Relaxed surfaces of Tl2CdSiTe4 (I-42m)

Miller indices refer to the conventional cell with roughly a = 8.4 Å, c = 7.1 Å. A slab's termination, or an adsorbate's site, needn't be the most stable one. Unless it was free, the lattice is the bulk crystal's, which may come from another functional.

A (110) slab (3 Cd, 3 Si, 12 Te and 6 Tl atoms), relaxed in r2SCAN:
24
Lattice="7.0305 0 0 -3.4273 6.1386 0 0 0 32.5895" pbc="T T F"
Tl 4.305 1.296 7.65
Te 0.983 1.859 8.163
Cd 0.079 0.017 10.144
Si 1.777 3.095 10.215
Te 4.31 3.358 10.163
Te 0.879 5.472 10.322
Te 1.029 1.74 12.234
Tl 4.444 1.544 13.204
Tl -0.792 4.587 13.325
Te 2.822 4.834 14.264
Si -0.002 0.017 16.295
Te 2.527 0.308 16.295
Te -0.962 2.371 16.295
Cd 1.817 3.082 16.295
Te 2.822 4.834 18.326
Tl -0.792 4.587 19.265
Tl 4.444 1.544 19.386
Te 1.029 1.74 20.356
Te 0.879 5.472 22.267
Cd 0.079 0.017 22.445
Si 1.777 3.095 22.374
Te 4.31 3.358 22.426
Te 0.983 1.859 24.427
Tl 4.305 1.296 24.94

A (110) slab (3 Cd, 3 Si, 12 Te and 6 Tl atoms), relaxed in r2SCAN with the first 11 atoms held:
24
Lattice="7.0305 0 0 -3.4273 6.1386 0 0 0 31.5861" pbc="T T F"
Te 1.023 1.743 12.26
Tl 4.416 1.535 13.263
Tl -0.813 4.604 13.263
Te 2.825 4.812 14.267
Si 0 0 16.295
Te 2.528 0.3 16.295
Te -0.971 2.353 16.295
Cd 1.802 3.069 16.295
Te 2.825 4.812 18.323
Tl 4.416 1.535 19.326
Tl -0.813 4.604 19.326
Tl 4.341 1.37 7.541
Tl -0.92 4.458 7.541
Te 1.009 1.718 8.108
Te 4.353 3.363 10.133
Te 0.815 5.441 10.133
Si 1.779 3.031 10.187
Cd 0.005 0.008 10.291
Te 1.041 1.774 20.126
Si 1.856 3.161 22.11
Te 4.375 3.455 22.18
Te 0.884 5.504 22.18
Cd 0.058 0.098 22.368
Te 1.137 1.937 24.164

A (100) slab (3 Cd, 3 Si, 12 Te and 6 Tl atoms), relaxed in r2SCAN:
24
Lattice="7.118 0 0 0 8.5746 0 0 0 25.8428" pbc="T T F"
Te 1.494 1.459 7.224
Te 5.624 7.115 7.224
Cd 3.559 0 8.502
Si 0 0 8.635
Tl 0 4.287 8.832
Tl 3.559 4.287 8.813
Te 5.552 1.419 10.085
Te 1.566 7.155 10.085
Te 2.027 2.857 11.477
Te 5.091 5.718 11.477
Tl 0 0 12.921
Tl 3.559 0 12.921
Cd 0 4.287 12.921
Si 3.559 4.287 12.921
Te 5.091 2.857 14.366
Te 2.027 5.718 14.366
Te 1.566 1.419 15.758
Te 5.552 7.155 15.758
Tl 0 4.287 17.011
Tl 3.559 4.287 17.03
Si 0 0 17.208
Cd 3.559 0 17.341
Te 5.624 1.459 18.619
Te 1.494 7.115 18.619

A (310) slab (4 Cd, 4 Si, 16 Te and 8 Tl atoms), relaxed in r2SCAN with the first 10 atoms held:
32
Lattice="7.118 0 0 -3.559 13.5577 0 0 0 26.1626" pbc="T T F"
Cd 0 0 11.726
Si 3.559 0 11.726
Te 2.021 1.814 12.633
Te 1.538 6.33 12.623
Tl 0 9.49 13.081
Tl 3.559 9.49 13.081
Te 5.58 3.609 13.53
Te 1.538 12.651 13.54
Si 0 5.423 14.437
Cd 3.559 5.423 14.437
Te -2.002 9.098 7.054
Te 2.167 6.263 7.926
Tl -0.008 11.703 7.908
Tl 3.549 12.114 8.121
Cd 0.049 7.926 8.707
Si 3.631 8.087 8.843
Te 2.035 9.854 9.807
Te 5.071 0.859 9.859
Tl 3.504 4.331 10.625
Tl -0.034 4.115 10.664
Te 5.2 7.265 10.667
Te -1.523 11.725 10.769
Te -1.995 11.764 15.114
Te -1.544 7.24 15.254
Tl 0.146 1.357 15.624
Tl 3.611 0.808 15.935
Te 2.037 9.07 16.016
Te 1.525 4.502 16.193
Si 3.563 10.884 16.963
Cd 0.004 10.702 17.174
Te 2.019 12.685 17.879
Te -2.12 10.071 18.807

A (321) slab (5 Cd, 5 Si, 20 Te and 10 Tl atoms), relaxed in r2SCAN with the first 16 atoms held:
40
Lattice="7.0305 0 0 1.9777 16.5008 0 0 0 24.9393" pbc="T T F"
Te 7.932 15.526 10.744
Tl 4.416 6.997 10.855
Si 5.405 15.247 10.855
Te 6.252 3.968 10.972
Te 1.023 7.56 11.711
Tl 2.614 4.142 11.982
Cd 3.603 12.393 11.982
Te 7.862 11.727 12.246
Te 4.329 9.817 13
Tl 0.813 1.288 13.11
Si 1.802 9.538 13.11
Te 4.626 14.759 13.228
Te 4.45 1.85 13.967
Cd 7.031 6.684 14.238
Tl 8.019 14.934 14.238
Te 4.258 6.017 14.501
Te 6.305 2.485 7.191
Te 6.142 6.598 7.754
Tl 2.622 16.069 7.757
Cd 1.809 7.341 8.218
Te 2.606 4.662 8.534
Si 7.126 4.42 8.613
Te 3.143 9.643 8.655
Tl 8.505 12.408 8.834
Tl 6.349 9.687 9.414
Te 4.701 13.242 9.479
Cd 5.217 1.657 9.652
Te 2.466 0.934 10.024
Te 0.735 4.104 15.171
Tl 6.057 12.152 15.209
Si 5.246 3.814 15.381
Te 8.047 9.076 15.488
Tl 4.292 9.106 16.179
Te 2.798 12.604 16.439
Cd 3.494 1.078 16.579
Te 0.714 0.337 16.774
Si 3.862 14.703 16.898
Tl 2.463 5.834 17.336
Te 6.23 14.914 17.442
Te 4.591 3.397 17.769
